Relaxed structures from a DFT study of these cases:
- bulk polar (Pca21) Hf0.5Zr0.5O2; ordered alloy, stress-free
- bulk fcc Pt; stress-free
- a shorted capacitor of polar (Pca21) Hf0.5Zr0.5O2 (001) between Pt(111) electrodes; 8 cation planes thick, ordered alloy, fcc Pt strained to fit the film, abrupt single-domain model

They can include metastable forms, forms that only their symmetry keeps from distorting, and reference structures, such as a clean host or a free molecule. Many lattices were held, and may come from another functional. Learned potentials proposed many of the starting structures, and made any amorphous part.

A periodic stack of film and electrode (8 Hf, 32 O, 20 Pt and 8 Zr atoms), relaxed in r2SCAN+rVV10 with its third lattice vector free:
68
Lattice="0.0015 5.0351 0 -5.2453 0 0 1.6583 -0.9808 32.3648" pbc="T T T"
Hf -0.071 4.731 0.023
O -1.819 0.77 0.606
O -4.452 1.453 0.626
O -1.148 3.422 1.261
O -3.789 3.833 1.26
Hf -4.979 2.448 2.501
Zr -2.361 4.833 2.506
O -0.585 0.749 3.18
O -3.218 1.506 3.165
O -1.286 3.432 3.761
O -3.931 3.842 3.762
Zr -2.7 2.47 5.044
Hf -0.077 4.793 5.034
O -1.849 0.731 5.679
O -4.479 1.48 5.707
O -1.134 3.428 6.294
O -3.78 3.843 6.292
Zr -2.363 -0.219 7.568
Hf 0.262 2.475 7.56
O -0.584 0.757 8.228
O -3.21 1.517 8.202
O -1.283 3.434 8.819
O -3.928 3.852 8.82
Hf -0.084 -0.231 10.084
Zr -2.704 2.466 10.093
O -1.866 0.718 10.71
O -4.495 1.502 10.732
O -3.788 3.855 11.349
O -1.143 3.426 11.351
Zr -2.356 -0.217 12.612
Hf 0.269 2.478 12.6
O -0.541 0.713 13.2
O -3.167 1.566 13.171
O -1.257 3.411 13.884
O -3.907 3.873 13.886
Hf -0.107 -0.219 15.099
Zr -2.721 2.456 15.102
O -1.965 0.617 15.536
O 0.663 1.607 15.559
O -1.212 3.38 16.442
O -3.86 3.906 16.443
Hf 0.28 2.451 17.533
Zr -2.354 -0.21 17.553
O -0.473 0.611 17.74
O -3.094 1.653 17.771
Pt -0.566 0.747 19.894
Pt -3.178 1.356 19.943
Pt -1.272 3.292 19.868
Pt -3.909 3.852 19.898
Pt -3.744 0.505 22.336
Pt -2.512 3.012 22.325
Pt 0.115 2.988 22.324
Pt -1.12 0.485 22.377
Pt -2.407 -0.452 24.638
Pt 0.218 -0.461 24.632
Pt -3.735 2.061 24.65
Pt -1.114 2.079 24.653
Pt -2.371 1.114 26.935
Pt 0.251 1.1 26.924
Pt -3.689 3.615 26.902
Pt -1.065 3.636 26.931
Pt -3.683 0.155 29.239
Pt -2.364 2.745 29.204
Pt 0.253 2.765 29.205
Pt -1.064 0.293 29.284
O 0.304 2.604 31.182
O -2.33 2.778 31.185
Zr -1.034 1.544 32.336
